Relaxed crystal structures

K3TiS4 (Pmm2), relaxed in r2SCAN+rVV10:
{"group": "Pmm2", "cell": {"a": 8.084, "b": 6.353, "c": 8.435}, "sites": [["K", "1c", 0.5, 0, 0.124], ["K", "1d", 0.5, 0.5, 0.7737], ["K", "2e", 0.1987, 0, 0.6402], ["K", "2f", 0.2253, 0.5, 0.3117], ["Ti", "1a", 0, 0, 0.056], ["Ti", "1b", 0, 0.5, 0.8866], ["S", "1a", 0, 0, 0.3163], ["S", "1b", 0, 0.5, 0.6235], ["S", "4i", 0.2029, 0.2514, -0.0291], ["S", "2h", 0.5, 0.1686, 0.4671]]}

K3TiS4 (P3), relaxed in r2SCAN+rVV10:
{"group": "P3", "cell": {"a": 9.404, "c": 5.958}, "sites": [["K", "3d", 0.3796, 1.0102, 0], ["K", "3d", 0.6578, 0.0607, 0.4998], ["Ti", "1a", 0, 0, 0.2824], ["Ti", "1a", 0, 0, 0.784], ["S", "3d", 0.7884, -0.0062, -0.0042], ["S", "3d", 0.1924, 0.9683, 0.4949], ["S", "1c", "2/3", "1/3", 0.1774], ["S", "1c", "2/3", "1/3", 0.8221]]}

K6Ti2S9 (P1), relaxed in r2SCAN+rVV10:
{"group": "P1", "cell": {"a": 8.246, "b": 6.54, "c": 8.505, "alpha": 86.79, "beta": 87.52, "gamma": 91.12}, "sites": [["K", "1a", 0.493, 0.996, 0.078], ["K", "1a", 0.5326, 0.5435, 0.8285], ["K", "1a", 0.2346, 0.4808, 0.3208], ["K", "1a", 0.7947, 0.5278, 0.3267], ["K", "1a", 0.2151, 0.9607, 0.6391], ["K", "1a", 0.8082, 0.0484, 0.6556], ["Ti", "1a", 1.0149, 1.0116, 0.0657], ["Ti", "1a", 0.0047, 0.5108, 0.8976], ["S", "1a", 1.0309, 1.0051, 0.3231], ["S", "1a", -0.0081, 0.5289, 0.6384], ["S", "1a", 0.2062, 0.2555, -0.0488], ["S", "1a", 0.2034, 0.7455, -0.0139], ["S", "1a", 0.8109, 0.266, 0.0045], ["S", "1a", 0.8156, 0.7703, -0.017], ["S", "1a", 0.5759, 0.1084, 0.396], ["S", "1a", 0.476, 0.2908, 0.5618], ["S", "1a", 0.5228, 0.8002, 0.4601]]}

K6Ti2S9 (P2), relaxed in r2SCAN+rVV10:
{"group": "P2", "cell": {"a": 8.064, "b": 8.664, "c": 6.436, "beta": 86.98}, "sites": [["K", "1c", 0.5, 0.15, 0], ["K", "1d", 0.5, 0.7935, 0.5], ["K", "2e", 0.2031, 0.672, 1.0265], ["K", "2e", 0.2238, 0.3346, 0.5614], ["Ti", "1a", 0, 0.0761, 0], ["Ti", "1b", 0, 0.9049, 0.5], ["S", "2e", 0.1016, 0.3224, 0.0931], ["S", "1b", 0, 0.648, 0.5], ["S", "2e", 0.207, -0.0101, 0.2544], ["S", "2e", 0.199, 0.9809, 0.752], ["S", "2e", 0.5004, 0.4913, 0.1658]]}

Cs2TiS5 (P21), relaxed in r2SCAN+rVV10:
{"group": "P2_1", "cell": {"a": 8.1, "b": 5.603, "c": 11.196, "beta": 102.8}, "sites": [["Cs", "2a", 0.6041, 1.0263, 0.1078], ["Cs", "2a", 0.2684, 0.76, 0.4764], ["Ti", "2a", 0.0787, 0.3556, 0.1449], ["S", "2a", 0.1267, 0.0801, 0.0005], ["S", "2a", 0.9786, 1.0869, 0.283], ["S", "2a", 0.2889, 0.6582, 0.1721], ["S", "2a", 0.9178, 0.4475, 0.2969], ["S", "2a", 0.3602, 0.3467, 0.2769]]}

Ba3TiS5 (P63/mcm), relaxed in r2SCAN+rVV10:
{"group": "P6_3/mcm", "cell": {"a": 9.117, "c": 6.12}, "sites": [["Ba", "6g", 0.3909, 0, 0.25], ["Ti", "2b", 0, 0, 0], ["S", "4d", "1/3", "2/3", 0], ["S", "6g", 0.7819, 0, 0.25]]}

K3TiS4 (P-421c), relaxed in r2SCAN+rVV10:
{"group": "P-42_1c", "cell": {"a": 7.562, "c": 7.931}, "sites": [["K", "2a", 0, 0, 0], ["K", "4d", 0, 0.5, 0.4051], ["Ti", "2b", 0, 0, 0.5], ["S", "8e", 0.2969, 0.3586, 0.16]]}

K3TiS4 (C2/m), relaxed in r2SCAN+rVV10:
{"group": "C2/m", "cell": {"a": 7.897, "b": 9.364, "c": 12.943, "beta": 99}, "sites": [["K", "8j", 0.1102, 0.2895, 0.311], ["K", "2b", 0, 0.5, 0], ["K", "2c", 0, 0, 0.5], ["Ti", "4i", 0.0551, 0, 0.1228], ["S", "4g", 0, 0.1788, 0], ["S", "4i", 0.3218, 0, 0.2], ["S", "4i", 0.8859, 0, 0.2481], ["S", "4i", 0.3652, 0, 0.4893]]}
